Relaxed structures: amorphous Hf30Sn26Zn26In18 oxide

A learned potential made each cell by melting and quenching, and DFT then relaxed it at 0 K.

A cell of the glass, with its volume free (Hf11In6O61Sn10Zn10), relaxed in r2SCAN+rVV10:
98
Lattice="10.8033 0 0 0 10.8033 0 0 0 10.8033" pbc="T T T"
O 9.356 7.105 0.118
O 0.462 9.553 0.1
Zn 2.857 2.437 0.183
In 7.747 0.052 0.358
O 4.716 2.967 0.36
Hf 10.116 3.16 0.387
O 8.135 2.129 0.606
O 6.533 4.638 0.886
O 1.338 3.398 1.149
O 3.867 5.692 1.088
Sn 3.247 7.71 1.242
O 5.691 0.617 1.303
In 1.42 0.224 1.352
Hf 8.391 5.724 1.512
O 1.375 7.017 1.459
Sn 10.447 8.313 1.463
Sn 6.312 2.662 1.569
Zn 1.971 5.151 1.606
O 6.85 7.027 1.759
O 8.757 9.714 1.755
O 2.986 9.562 2.01
O 9.88 4.352 2.053
O 10.626 1.649 2.187
O 2.981 1.348 2.507
Hf 5.485 5.682 2.543
O 9.366 7.156 2.691
O 4.541 7.586 2.734
O 0.406 9.668 2.809
Sn 4.436 10.679 2.847
O 5.014 3.679 2.927
Zn 7.716 8.402 2.934
Zn 9.645 0.183 3.014
O 7.361 2.17 3.307
Hf 0.401 3.276 3.28
O 7.416 5.054 3.314
O 2.169 4.438 3.493
O 6.196 9.748 3.509
Hf 3.56 2.793 4.016
Zn 1.876 9.023 3.962
O 4.908 1.259 4.221
O 4.913 5.936 4.509
O 1.517 2.246 4.618
O 3.8 9.514 4.579
O 8.756 0.03 4.708
O 9.743 3.516 4.735
Sn 7.686 3.708 4.718
Hf 5.306 7.955 4.656
Hf 6.827 0.636 4.761
O 1.868 7.323 4.854
O 7.287 7.681 4.882
Zn 3.011 5.692 4.966
O 1.286 10.298 5.314
Zn 10.174 9.963 5.633
O 3.87 3.317 5.892
O 6.871 2.338 5.972
O 10.034 8.121 6.035
O 5.87 10.436 6.197
Sn 1.47 1.209 6.291
O 7.705 5.034 6.334
Zn 10.321 3.972 6.519
Hf 8.364 7.115 6.495
O 4.567 7.774 6.483
Sn 3.817 9.765 6.607
O 2.013 5.493 6.686
Hf 0.986 7.294 6.663
O 3.253 0.83 7.042
O 10.211 5.805 7.11
O 10.688 0.317 7.195
O 0.905 2.843 7.373
In 4.825 2.363 7.473
O 2.268 8.728 7.53
O 7.582 8.458 7.681
O 9.035 2.989 7.868
In 6.746 10.271 8.115
Sn 2.013 4.34 8.293
Hf 7.709 4.394 8.3
O 4.706 9.516 8.39
O 5.865 3.95 8.545
Sn 9.858 1.344 8.579
O 8.223 6.319 8.56
In 4.179 7.464 8.558
O 0.622 7.402 8.77
O 5.719 1.142 8.885
O 3.384 3.18 9.072
O 8.479 0.119 9.154
O 3.2 5.727 9.197
Sn 10.106 6.091 9.337
Zn 1.559 8.988 9.446
O 0.496 4.497 9.65
O 5.699 6.487 9.647
Zn 7.167 7.729 9.665
Hf 4.767 4.714 10.125
O 0.064 1.621 10.199
In 4.585 10.649 10.189
O 8.84 4.566 10.305
O 3.368 8.514 10.28
O 6.497 9.455 10.288
O 2.704 0.58 10.515

A cell of the glass, with its volume free (Hf11In8O61Sn9Zn9), relaxed in r2SCAN+rVV10:
98
Lattice="10.596 0 0 0 10.596 0 0 0 10.596" pbc="T T T"
O 5.059 0.953 0.346
O 7.785 0.512 0.45
O 8.939 8.654 0.553
Hf 7.414 4.662 0.67
O 2.73 4.176 0.771
O 10.381 4.253 0.796
O 10.228 1.338 0.943
O 2.445 1.455 0.934
O 1.136 6.831 0.941
O 0.663 9.544 1.01
O 3.376 8.813 1.069
Hf 7.222 7.759 1.209
Zn 3.678 0.111 1.738
Zn 6.419 1.415 1.684
O 8.557 6.111 1.754
Hf 9.399 10.266 1.814
In 1.063 2.76 1.867
O 6.045 5.974 2.041
Zn 4.512 7.366 1.983
Sn 10.464 5.793 2.123
O 7.222 3.205 2.186
Zn 3.107 5.03 2.435
In 1.747 8.408 2.493
O 5.834 8.661 2.505
O 8.188 8.728 3.022
O 5.119 0.658 3.078
O 1.2 4.635 3.052
O 7.857 0.674 3.183
O 4.379 3.795 3.248
O 3.353 6.762 3.431
O 0.191 7.288 3.441
Sn 6.17 4.635 3.53
O 2.6 10.005 3.508
O 10.317 2.327 3.631
O 10.402 9.957 3.623
O 2.4 2.179 3.848
Sn 8.355 2.496 3.905
Hf 6.474 9.825 4.002
O 8.171 4.514 4.23
Hf 4.371 2.043 4.381
In 1.043 0.758 4.64
Hf 9.452 8.318 4.587
O 6.235 2.896 4.697
Zn 1.572 3.911 4.719
O 5.888 5.787 5.137
Zn 3.502 9.404 5.064
O 5.232 8.502 5.234
Hf 3.953 6.577 5.521
O 8.901 6.648 5.472
O 5.629 0.571 5.601
O 7.76 9.246 5.643
O 2.9 4.963 5.839
O 8.282 2.245 5.888
Sn 7.721 5.168 6.143
O 2.567 7.913 6.076
O 10.413 0.579 6.331
O 1.227 2.924 6.274
O 2.397 10.512 6.277
O 4.102 2.478 6.386
O 10.388 8.456 6.573
Hf 6.432 2.135 6.812
In 9.971 2.499 7.025
Sn 6.297 8.333 7.032
O 9.417 4.605 7.292
O 6.488 4.101 7.37
Zn 9.448 6.877 7.436
In 9.037 10.117 7.364
Sn 2.659 3.696 7.452
O 7.31 6.617 7.549
O 4.784 6.896 7.468
Sn 1.548 8.998 7.473
In 3.766 0.711 7.643
O 4.993 9.526 8.145
O 7.902 1.179 8.215
O 7.55 9.169 8.396
O 5.472 1.536 8.509
O 1.406 4.841 8.623
O 4.011 4.42 8.672
O 2.638 2.12 8.798
Hf 5.681 5.532 8.841
O 0.038 9.757 8.883
O 10.487 2.387 9.047
O 2.663 10.069 9.01
O 1.918 7.701 9.064
Sn 10.186 4.518 9.321
O 9.855 6.573 9.292
Hf 6.478 0.035 9.52
O 8.351 3.786 9.772
Hf 3.961 8.504 9.758
In 1.197 0.805 9.953
Zn 2.566 5.622 9.997
Zn 8.841 1.892 10.066
O 6.997 6.356 10.232
O 4.271 6.593 10.193
Sn 0.168 8.119 10.216
In 4.012 2.775 10.368
O 5.744 4.029 10.433
O 5.911 8.852 10.488

A cell of the glass, with its volume free (Hf11In6O61Sn10Zn10), relaxed in r2SCAN+rVV10:
98
Lattice="10.7477 0 0 0 10.7477 0 0 0 10.7477" pbc="T T T"
O 1.17 9.094 0.005
Zn 8.988 1.57 0.055
O 4.022 9.604 0.238
Hf 9.842 4.71 0.345
O 7.918 8.423 0.326
O 8.241 3.456 0.41
O 5.473 7.546 0.376
O 7.164 0.674 0.54
O 10.729 2.825 0.461
O 2.01 1.286 0.745
Sn 6.391 2.726 0.655
Hf 10.009 8.937 0.745
O 9.946 0.124 0.915
O 5.754 4.806 0.85
Hf 7.069 6.557 1.11
O 4.894 1.503 1.219
O 3.473 6.493 1.471
Zn 3.325 2.477 1.559
O 8.961 6.193 1.619
Zn 0.387 1.413 1.843
O 0.437 5.108 1.83
Hf 4.099 8.386 1.938
O 5.873 9.508 1.958
Zn 2.291 5.203 2.341
O 10.552 8.295 2.474
Hf 6.414 0.596 2.617
O 6.65 2.705 2.676
O 3.481 3.813 2.933
O 6.343 6.477 3.003
O 2.856 9.739 2.957
In 5.438 4.495 3.067
Hf 10.275 6.372 3.221
O 8.13 10.681 3.299
O 1.775 6.721 3.527
Zn 1.222 8.976 3.624
O 0.055 1.792 3.696
O 4.735 8.322 3.931
O 9.341 4.75 4.013
O 5.266 0.575 4.308
O 8.548 7.343 4.303
Zn 10.697 3.523 4.547
Sn 9.419 0.629 4.596
Hf 6.589 7.861 4.65
Sn 3.824 9.957 4.838
O 6.104 4.124 4.947
O 10.58 9.728 4.855
O 8.118 2.117 5.122
Zn 6.074 2.169 5.213
O 0.029 6.816 5.243
O 1.578 4.381 5.492
Sn 2.044 6.649 5.499
O 2.282 8.745 5.533
In 8.144 5.22 5.639
O 2.736 0.724 5.775
O 7.796 9.273 5.837
Sn 9.604 8.26 5.947
O 6.468 6.531 6.017
Zn 2.605 2.687 6.053
O 3.824 6.433 6.315
O 5.108 9.209 6.384
O 9.791 3.87 6.495
O 9.978 0.9 6.568
O 4.439 2.891 6.716
In 5.167 4.891 6.665
In 1.356 10.395 6.869
O 6.609 1.199 7.048
Sn 8.502 2.357 7.091
O 8.876 6.818 7.246
O 7.297 4.032 7.261
Sn 0.601 4.625 7.419
O 1.329 6.428 7.43
Hf 6.714 9.954 7.424
O 10.696 9 7.546
O 1.727 3.062 7.822
In 4.284 7.796 7.933
Hf 4.965 1.777 8.334
O 2.697 9.374 8.326
Zn 9.871 0.078 8.519
O 5.167 5.545 8.721
O 6.286 8.269 8.708
O 8.328 9.646 8.689
O 8.912 1.792 8.9
O 0.911 0.666 8.999
Zn 6.917 4.62 9.037
Sn 8.321 7.589 9.011
In 1.19 7.818 8.994
O 5.537 10.698 8.994
O 3.287 1.484 9.287
O 0.199 4.543 9.392
O 5.949 2.969 9.485
O 3.063 6.989 9.451
Hf 1.536 2.696 9.825
O 7.951 5.844 10.01
O 10.11 7.427 9.969
Sn 2.473 10.512 10.105
Sn 4.091 5.648 10.476
Hf 6.12 9.597 10.621
O 2.936 3.968 10.658

A cell of the glass, with its volume free (Hf12In6O63Sn10Zn10), relaxed in r2SCAN+rVV10:
101
Lattice="10.9085 0 0 0 10.9085 0 0 0 10.9085" pbc="T T T"
O 2.37 8.215 0.004
Sn 0.15 1.43 0.127
O 2.559 5.255 0.111
Hf 6.657 6.168 0.092
O 4.652 10.307 0.128
O 3.794 2.234 0.442
Hf 7.959 3.206 0.503
O 9.39 0.266 0.667
O 9.996 3.079 0.733
O 6.611 1.762 0.941
Sn 3.59 6.796 0.896
Hf 2.852 9.952 0.975
Hf 2.264 3.568 1.25
O 7.933 5.094 1.315
O 5.062 5.444 1.352
Zn 6.006 9.249 1.372
O 7.104 7.634 1.547
Sn 10.013 9.302 1.724
O 1.117 1.909 1.866
O 4.02 8.473 2
Hf 4.919 1.676 2.066
O 1.028 9.815 2.141
Zn 7.891 0.676 2.166
O 9.962 7.438 2.321
O 0.967 4.481 2.476
O 3.313 0.331 2.573
O 8.501 2.512 2.68
O 6.009 10.807 2.694
O 3.513 3.322 2.774
Hf 10.449 3.07 2.946
Sn 8.317 6.506 2.853
O 3.207 6.183 3.106
O 8.833 10.162 3.082
O 5.833 3.02 3.325
Sn 4.85 4.828 3.263
Hf 1.642 0.145 3.697
O 9.273 4.845 3.71
O 6.662 5.631 3.727
O 10.816 1.23 3.853
Zn 3.509 8.026 3.905
In 1.822 5.064 4.323
In 7.565 3.583 4.362
In 5.954 9.934 4.586
O 5.265 8.014 4.722
O 8.264 7.299 4.837
O 2.408 9.379 4.843
In 9.23 0.476 4.989
O 0.169 3.672 4.959
O 0.774 6.546 5.203
O 4.728 5.29 5.261
O 2.196 0.967 5.408
O 7.749 1.885 5.465
O 7.663 10.148 5.642
O 2.714 3.705 5.748
In 9.854 5.541 5.68
Hf 6.403 6.594 5.698
O 10.4 9.686 5.727
Zn 0.912 8.329 5.813
O 4.829 0.157 5.895
O 7.719 4.907 6.106
Sn 1.17 2.486 6.32
Hf 8.693 8.614 6.507
Zn 6.354 1.22 6.659
O 10.328 1.471 6.655
Hf 3.142 10.59 6.872
Sn 4.166 4.346 6.983
O 9.861 7.054 7.137
O 6.947 7.904 7.104
O 5.764 3.047 7.204
O 5.661 5.691 7.635
O 1.485 9.301 7.648
Zn 0.029 10.706 7.561
O 1.96 1.192 7.801
O 0.65 3.798 7.785
O 2.994 5.896 7.86
O 4.299 8.972 7.97
Sn 7.101 4.262 8.066
O 6.843 0.268 8.307
Zn 9.903 2.641 8.253
O 9.046 4.333 8.254
O 9.171 9.657 8.284
Zn 4.451 7.11 8.408
O 4.19 0.524 8.525
O 3.441 3.514 8.686
Zn 9.649 6.048 8.801
Hf 1.786 4.825 9.074
O 10.419 0.924 9.212
Sn 5.473 10.025 9.204
O 0.518 6.332 9.397
In 0.942 8.334 9.415
Sn 2.994 1.735 9.516
Hf 8.437 0.251 9.562
O 8.242 2.229 9.621
O 8.015 6.668 9.632
Zn 8.58 8.411 9.803
O 6.704 4.317 10.07
O 1.446 2.953 10.273
O 4.983 7.21 10.318
O 7.156 9.674 10.429
O 1.854 0.251 10.566
O 10.264 8.843 10.672

A cell of the glass, with its volume free (Hf11In8O64Sn10Zn10), relaxed in r2SCAN+rVV10:
103
Lattice="11.0059 0 0 0 11.0059 0 0 0 11.0059" pbc="T T T"
O 8.743 0.631 0.056
O 9.499 3.69 0.071
O 8.04 6.327 0.068
Sn 4.203 9.164 0.058
Hf 10.478 1.868 0.189
O 2.546 8.156 0.506
O 4.321 0.08 0.729
O 1.99 5.581 0.741
Hf 10.965 5.049 0.753
O 0.716 0.178 0.905
O 0.828 3.201 0.868
Hf 6.67 7.339 1.126
O 10.877 7.825 1.062
O 8.053 8.906 1.136
Zn 2.638 3.631 1.19
O 5.693 5.486 1.349
O 5.383 2.709 1.466
O 4.817 8.113 1.828
Sn 8.557 10.685 1.798
O 9.944 1.447 2.325
In 3.158 6.782 2.259
Hf 5.033 0.975 2.476
O 10.196 5.319 2.523
O 6.956 0.469 2.689
O 3.512 4.572 2.731
O 2.493 1.652 2.785
Hf 0.761 0.48 2.922
Sn 5.648 4.165 2.882
O 7.61 4.025 3.026
O 7.255 7.134 3.041
Sn 10.981 8.208 3.004
O 10.037 10.03 3.043
O 1.605 9.523 3.051
Zn 8.707 2.572 3.239
Zn 8.49 5.705 3.48
O 1.47 6.809 3.5
O 4.901 2.506 3.987
O 0.93 3.718 3.999
O 4.281 10.813 4.013
Hf 2.768 3.202 4.108
O 5.515 5.532 4.348
O 9.939 7.199 4.342
O 3.967 7.884 4.371
Sn 0.118 5.473 4.45
Hf 6.026 7.692 4.463
Hf 2.82 9.597 4.728
O 1.308 0.161 4.942
O 8.817 1.735 4.97
O 7.025 9.321 4.993
O 9.377 4.689 5.23
Zn 4.475 1.141 5.498
In 7.797 0.115 5.633
O 3.44 4.59 5.682
Zn 2.856 6.575 5.796
O 2.824 2.161 5.92
O 6.953 6.747 5.975
O 1.065 5.668 6.194
O 2.054 8.334 6.156
Sn 5.526 4.998 6.293
O 6.05 0.878 6.484
Sn 9.183 3.028 6.49
O 7.12 3.794 6.524
O 0.071 2.446 6.607
Zn 8.458 5.775 6.71
O 3.449 10.469 6.729
Hf 1.285 0.995 6.832
Zn 7.91 8.428 6.752
O 4.506 6.562 7.073
O 8.922 10.113 7.119
O 9.567 7.285 7.335
Sn 2.822 3.676 7.462
Zn 10.433 8.892 7.749
O 0.763 10.264 7.687
Zn 5.301 10.457 7.652
O 8.352 1.699 7.813
O 4.784 3.727 7.809
O 6.319 8.905 7.781
O 9.497 4.454 7.968
In 0.125 5.967 8.021
Sn 2.419 9.144 7.958
In 6.384 2.34 8.077
O 2.435 1.87 8.365
O 7.184 5.97 8.511
O 1.879 4.898 8.685
Hf 5.659 7.236 8.651
O 1.23 7.766 8.933
In 9.19 0.154 8.979
O 5.206 0.818 9.075
O 3.859 8.318 9.063
O 10.84 1.347 9.371
Hf 8.453 4.852 9.713
O 10.017 9.304 9.738
O 6.973 3.471 9.79
O 2.613 10.348 9.837
O 4.598 5.896 9.909
In 2.625 6.468 9.942
Sn 3.481 1.155 9.967
O 10.365 5.959 10.029
O 5.943 8.36 10.47
O 3.51 3.012 10.596
In 5.297 4.126 10.751
Zn 9.298 7.842 10.814
In 0.843 9.359 10.844

A cell of the glass, with its volume free (Hf12In6O63Sn10Zn10), relaxed in r2SCAN+rVV10:
101
Lattice="10.784 0 0 0 10.784 0 0 0 10.784" pbc="T T T"
Sn 3.562 6.604 0.019
O 6.433 10.402 0.021
O 8.056 4.983 0.603
O 5.083 5.532 0.769
O 2.545 2.504 0.886
O 5.203 1.404 1.029
Zn 0.63 2.935 1.046
O 9.776 7.072 1.148
Hf 6.746 6.605 1.269
O 1.999 6.984 1.267
O 0.25 4.743 1.424
Sn 9.314 9.018 1.447
In 4.937 9.764 1.383
In 4.571 3.432 1.635
Hf 7.145 1.295 1.727
O 2.964 10.419 1.728
O 0.372 9.745 1.806
O 7.48 8.449 1.921
O 8.889 0.327 2.103
O 5.091 7.696 2.099
Zn 1.994 8.75 2.138
Sn 9.391 5.452 2.366
Zn 2.548 1.322 2.66
O 6.583 2.921 2.673
Zn 1.554 5.774 2.759
O 0.652 1.884 2.899
O 6.097 10.695 2.996
O 7.539 5.829 3.1
O 4.087 5.013 3.176
Sn 10.492 0.124 3.409
O 3.836 2.459 3.418
O 9.326 3.713 3.46
O 2.923 8.048 3.738
Zn 7.217 9.234 3.749
O 9.314 9.229 3.705
O 10.592 6.381 3.802
Sn 4.566 6.863 3.858
O 1.608 4.426 4.131
Zn 5.041 0.959 4.239
In 7.396 3.915 4.273
O 1.442 10.436 4.363
Sn 0.147 3.027 4.554
O 6.083 7.84 4.767
Zn 9.727 7.847 4.799
Hf 3.5 3.919 4.937
O 9.891 1.247 5.004
Hf 2.651 9.27 5.333
O 4.472 10.154 5.333
O 5.76 4.453 5.39
O 3.54 6.003 5.4
O 4.46 2.107 5.708
Zn 0.392 5.86 5.719
O 7.428 10.153 5.678
O 7.405 2.29 5.835
O 1.715 2.656 5.885
O 10.137 4.118 6.088
O 1.591 7.791 6.256
Sn 5.906 9.048 6.396
O 9.926 7.292 6.531
Hf 8.602 0.771 6.551
Sn 5.819 3.097 6.887
In 2.904 1.39 7.032
O 4.174 8.145 7.051
O 3.847 4.221 7.156
O 2.381 10.196 7.229
Sn 3.051 6.422 7.294
O 1.376 5.283 7.404
O 10.1 10.111 7.376
O 7.108 7.953 7.685
Sn 0.346 3.518 7.753
Zn 8.767 6.652 7.876
Hf 0.479 8.529 7.88
O 9.811 1.966 7.952
O 4.523 2.035 8.195
O 5.521 9.985 8.264
O 7.625 5.234 8.4
O 7.963 0.212 8.454
O 6.871 2.773 8.531
O 1.886 2.536 8.639
Zn 6.165 6.424 8.714
O 2.266 7.701 8.795
Hf 3.579 9.372 8.757
O 4.329 5.948 8.921
Hf 3.449 3.8 9.118
O 10.256 7.291 9.08
Hf 9.988 0.339 9.285
O 10.179 4.292 9.402
Hf 7.247 9.28 9.357
O 0.954 10.005 9.437
Hf 8.217 3.837 9.735
O 3.752 0.301 9.769
Hf 5.691 1.417 9.786
O 2.277 5.108 10.191
O 4.932 3.313 10.293
O 6.875 7.469 10.256
O 9.042 9.6 10.324
In 0.335 6.041 10.471
O 4.112 8.502 10.537
O 0.035 1.477 10.71
O 7.66 2.09 10.729
In 1.989 0.621 10.773
